Relaxed crystal structures

Ba2U2ZrO10 (I4/mmm), no spin, relaxed in r2SCAN+U:
{"group": "I4/mmm", "cell": {"a": 4.269, "c": 24.318}, "sites": [["Ba", "4e", 0, 0, 0.4151], ["Zr", "2a", 0, 0, 0], ["U", "4e", 0, 0, 0.1756], ["O", "4c", 0, 0.5, 0], ["O", "4e", 0, 0, 0.0865], ["O", "4e", 0, 0, 0.2505], ["O", "8g", 0, 0.5, 0.1591]]}

Li2U4O13 (I4/mmm), relaxed in r2SCAN+U:
{"group": "I4/mmm", "cell": {"a": 4.169, "c": 34.406}, "sites": [["Li", "4d", 0, 0.5, 0.25], ["U", "4e", 0, 0, 0.0601], ["U", "4e", 0, 0, 0.1806], ["O", "2a", 0, 0, 0], ["O", "4e", 0, 0, 0.1203], ["O", "4e", 0, 0, 0.2378], ["O", "8g", 0, 0.5, 0.0602], ["O", "8g", 0, 0.5, 0.185]]}

Ag4U3O11 (P4/mmm), relaxed in r2SCAN+U:
{"group": "P4/mmm", "cell": {"a": 4.155, "c": 17.517}, "sites": [["U", "1a", 0, 0, 0], ["U", "2g", 0, 0, 0.2364], ["Ag", "4i", 0, 0.5, 0.4208], ["O", "2f", 0, 0.5, 0], ["O", "2g", 0, 0, 0.1182], ["O", "4i", 0, 0.5, 0.2383], ["O", "2g", 0, 0, 0.3538], ["O", "1d", 0.5, 0.5, 0.5]]}

Ag4U3O10 (Cmmm), relaxed in r2SCAN+U:
{"group": "Cmmm", "cell": {"a": 5.995, "b": 30.966, "c": 6}, "sites": [["Ag", "4i", 0, 0.3098, 0], ["Ag", "4j", 0, 0.1873, 0.5], ["Ag", "8m", 0.25, 0.25, 0.2521], ["U", "2a", 0, 0, 0], ["U", "2c", 0.5, 0, 0.5], ["U", "4i", 0, 0.1349, 0], ["U", "4j", 0, 0.3634, 0.5], ["O", "4i", 0, 0.0731, 0], ["O", "4i", 0, 0.198, 0], ["O", "4j", 0, 0.2918, 0.5], ["O", "4j", 0, 0.4387, 0.5], ["O", "8o", 0.2377, 0, 0.2377], ["O", "16r", 0.2469, 0.3606, 0.253]]}

Ag3U4O13 (Amm2), relaxed in r2SCAN+U:
{"group": "Amm2", "cell": {"a": 5.932, "b": 5.933, "c": 38.938}, "sites": [["Ag", "2a", 0, 0, 0], ["Ag", "2b", 0.5, 0, 0.4991], ["Ag", "8f", 0.2489, 0.2497, 0.0488], ["U", "2a", 0, 0, 0.1337], ["U", "2a", 0, 0, 0.2413], ["U", "2a", 0, 0, 0.3493], ["U", "2a", 0, 0, 0.4575], ["U", "2b", 0.5, 0, 0.6323], ["U", "2b", 0.5, 0, 0.7406], ["U", "2b", 0.5, 0, 0.8488], ["U", "2b", 0.5, 0, 0.9564], ["O", "2a", 0, 0, 0.0836], ["O", "2a", 0, 0, 0.1823], ["O", "2a", 0, 0, 0.301], ["O", "2a", 0, 0, 0.3982], ["O", "2a", 0, 0, 0.5144], ["O", "2b", 0.5, 0, 0.0079], ["O", "2b", 0.5, 0, 0.5767], ["O", "2b", 0.5, 0, 0.692], ["O", "2b", 0.5, 0, 0.7888], ["O", "2b", 0.5, 0, 0.9068], ["O", "8f", 0.2371, 0.2371, 0.241], ["O", "8f", 0.248, 0.2482, 0.4595], ["O", "8f", 0.2593, 0.2407, 0.6322], ["O", "8f", 0.2622, 0.2378, 0.849]]}

BaUTiO6 (P4/nmm), relaxed in r2SCAN+U:
{"group": "P4/nmm", "origin": 2, "cell": {"a": 5.619, "c": 8.823}, "sites": [["Ba", "2a", 0.75, 0.25, 0], ["U", "2c", 0.25, 0.25, 0.2668], ["Ti", "2c", 0.25, 0.25, 0.7067], ["O", "2c", 0.25, 0.25, 0.0376], ["O", "2c", 0.25, 0.25, 0.5039], ["O", "8j", -0.0122, -0.0122, 0.2396]]}

CaUTiO6 (P4/nmm), no spin, relaxed in r2SCAN+U:
{"group": "P4/nmm", "origin": 2, "cell": {"a": 5.631, "c": 8.037}, "sites": [["Ca", "2a", 0.75, 0.25, 0], ["U", "2c", 0.25, 0.25, 0.2569], ["Ti", "2c", 0.25, 0.25, 0.7415], ["O", "2c", 0.25, 0.25, 0.0078], ["O", "2c", 0.25, 0.25, 0.513], ["O", "8j", -0.0092, -0.0092, 0.2163]]}

KU2O6 (P4/nmm), relaxed in r2SCAN:
{"group": "P4/nmm", "origin": 2, "cell": {"a": 5.973, "c": 8.483}, "sites": [["K", "2a", 0.75, 0.25, 0], ["U", "2c", 0.25, 0.25, 0.251], ["U", "2c", 0.25, 0.25, 0.7429], ["O", "2c", 0.25, 0.25, 0.0105], ["O", "2c", 0.25, 0.25, 0.4853], ["O", "8j", -0.0003, -0.0003, 0.2365]]}

KU2O6 (P212121), relaxed in r2SCAN+U:
{"group": "P2_12_12_1", "cell": {"a": 12.141, "b": 8.233, "c": 6.102}, "sites": [["K", "4a", 0.4607, 0.2498, 0.2849], ["U", "4a", 0.361, 0.5013, 0.7959], ["U", "4a", 0.3601, -0.0008, 0.7968], ["O", "4a", 0.2754, 0.4548, 0.0986], ["O", "4a", 0.2779, 0.0408, 0.102], ["O", "4a", 0.5142, 0.4698, 0.9532], ["O", "4a", 0.514, 0.0304, 0.9533], ["O", "4a", 0.3566, 0.2634, 0.7204], ["O", "4a", 0.6305, 0.2375, 0.6258]]}
